Relaxed surfaces of GeCu3 (I4/mmm)

Miller indices refer to the conventional cell with roughly a = 3.7 Å, c = 7.2 Å. A slab's termination, or an adsorbate's site, needn't be the most stable one. Unless it was free, the lattice is the bulk crystal's, which may come from another functional.

A (112) slab (12 Cu and 4 Ge atoms), relaxed in r2SCAN:
16
Lattice="4.483 0 0 0 5.2072 0 0 0 20.4985" pbc="T T F"
Ge 0.051 0 6.96
Cu 0.029 2.604 7.04
Cu 2.255 1.287 7.104
Cu 2.255 3.921 7.104
Ge 2.964 2.604 9.128
Cu 2.986 0 9.218
Cu 0.719 1.278 9.192
Cu 0.719 3.929 9.192
Cu 3.71 1.326 11.307
Cu 1.444 2.604 11.28
Cu 3.71 3.881 11.307
Ge 1.465 0 11.371
Cu 2.175 1.317 13.394
Cu 2.175 3.89 13.394
Cu 4.4 0 13.458
Ge 4.378 2.604 13.538

A (112) slab with H added as an adsorbate (24 Cu, 8 Ge and 1 H atoms), relaxed in r2SCAN with the first 16 atoms held:
33
Lattice="4.483 5.2072 0 -4.483 5.2072 0 0 0 20.4985" pbc="T T F"
Ge -4.431 5.207 5.71
Ge 0.051 5.207 5.71
Cu 0.029 2.604 5.79
Cu 0.029 7.811 5.79
Cu -2.228 3.921 5.854
Cu 2.255 3.921 5.854
Cu -2.228 6.494 5.854
Cu 2.255 6.494 5.854
Cu 0.719 1.278 7.942
Ge -1.519 2.604 7.878
Cu 0.719 3.929 7.942
Cu 0.719 6.485 7.942
Ge -1.519 7.811 7.878
Cu 0.719 9.137 7.942
Cu -1.497 5.207 7.968
Cu 2.986 5.207 7.968
Ge -3.011 5.207 10.015
Cu -0.754 1.309 10.084
Cu 1.443 2.597 10.061
Cu -0.79 3.88 10.062
Ge 1.472 5.208 10.097
Cu -0.791 6.534 10.061
Cu 1.443 7.818 10.06
Cu -0.754 9.105 10.082
Cu 2.196 3.888 12.149
Cu 2.196 6.527 12.149
Cu -2.32 3.904 12.189
Cu -0.036 5.208 12.182
Cu -2.321 6.51 12.189
Ge -0.127 2.647 12.268
Cu 4.419 5.206 12.275
Ge -0.128 7.768 12.268
H -2.983 5.207 13.072

A (112) slab with H added as an adsorbate (24 Cu, 8 Ge and 1 H atoms), relaxed in r2SCAN with the first 16 atoms held:
33
Lattice="4.483 5.2072 0 -4.483 5.2072 0 0 0 20.4985" pbc="T T F"
Ge -4.431 5.207 5.71
Ge 0.051 5.207 5.71
Cu 0.029 2.604 5.79
Cu 0.029 7.811 5.79
Cu -2.228 3.921 5.854
Cu 2.255 3.921 5.854
Cu -2.228 6.494 5.854
Cu 2.255 6.494 5.854
Cu 0.719 1.278 7.942
Ge -1.519 2.604 7.878
Cu 0.719 3.929 7.942
Cu 0.719 6.485 7.942
Ge -1.519 7.811 7.878
Cu 0.719 9.137 7.942
Cu -1.497 5.207 7.968
Cu 2.986 5.207 7.968
Cu 1.459 2.643 10.048
Cu -0.784 3.886 10.037
Cu -0.785 6.531 10.036
Cu 1.459 7.774 10.047
Cu -0.75 1.329 10.071
Ge -3.034 5.207 10.13
Ge 1.483 5.209 10.083
Cu -0.751 9.088 10.071
Cu -2.309 3.886 12.147
Cu -2.31 6.53 12.147
Cu 2.201 3.888 12.211
Cu -0.093 5.209 12.158
Cu 2.203 6.528 12.211
Ge -0.067 2.651 12.26
Cu 4.41 5.206 12.288
Ge -0.066 7.766 12.259
H 2.828 5.208 13.078

A (112) slab with S added as an adsorbate (24 Cu, 8 Ge and 1 S atoms), relaxed in r2SCAN with the first 16 atoms held:
33
Lattice="4.483 5.2072 0 -4.483 5.2072 0 0 0 20.4985" pbc="T T F"
Ge -4.431 5.207 5.71
Ge 0.051 5.207 5.71
Cu 0.029 2.604 5.79
Cu 0.029 7.811 5.79
Cu -2.228 3.921 5.854
Cu 2.255 3.921 5.854
Cu -2.228 6.494 5.854
Cu 2.255 6.494 5.854
Cu 0.719 1.278 7.942
Ge -1.519 2.604 7.878
Cu 0.719 3.929 7.942
Cu 0.719 6.485 7.942
Ge -1.519 7.811 7.878
Cu 0.719 9.137 7.942
Cu -1.497 5.207 7.968
Cu 2.986 5.207 7.968
Cu 1.465 2.59 10.043
Cu -0.781 3.872 10.044
Cu -0.781 6.542 10.044
Cu 1.465 7.824 10.043
Cu -0.739 1.286 10.11
Ge -2.999 5.207 10.066
Ge 1.439 5.207 10.069
Cu -0.739 9.129 10.11
Cu 2.192 3.93 12.133
Cu 2.192 6.485 12.133
Ge -0.087 2.625 12.229
Cu -2.277 3.814 12.182
Cu -0.065 5.207 12.196
Cu -2.277 6.6 12.182
Ge -0.087 7.79 12.229
Cu 4.409 5.207 12.412
S -2.777 5.207 13.824

A (112) slab with S added as an adsorbate (24 Cu, 8 Ge and 1 S atoms), relaxed in r2SCAN with the first 16 atoms held:
33
Lattice="4.483 5.2072 0 -4.483 5.2072 0 0 0 20.4985" pbc="T T F"
Ge -4.431 5.207 5.71
Ge 0.051 5.207 5.71
Cu 0.029 2.604 5.79
Cu 0.029 7.811 5.79
Cu -2.228 3.921 5.854
Cu 2.255 3.921 5.854
Cu -2.228 6.494 5.854
Cu 2.255 6.494 5.854
Cu 0.719 1.278 7.942
Ge -1.519 2.604 7.878
Cu 0.719 3.929 7.942
Cu 0.719 6.485 7.942
Ge -1.519 7.811 7.878
Cu 0.719 9.137 7.942
Cu -1.497 5.207 7.968
Cu 2.986 5.207 7.968
Cu -0.775 1.315 10.021
Cu 1.477 2.554 10.045
Cu 1.477 7.86 10.045
Cu -0.775 9.099 10.021
Cu -0.746 3.883 10.09
Ge -2.996 5.207 10.086
Ge 1.426 5.207 10.12
Cu -0.746 6.531 10.09
Cu 2.217 3.914 12.121
Cu 2.217 6.501 12.121
Ge -0.068 2.565 12.216
Cu -2.321 3.806 12.234
Cu 4.426 5.207 12.153
Cu -2.321 6.608 12.234
Ge -0.068 7.849 12.216
Cu 0.008 5.207 12.336
S -1.688 5.207 13.823
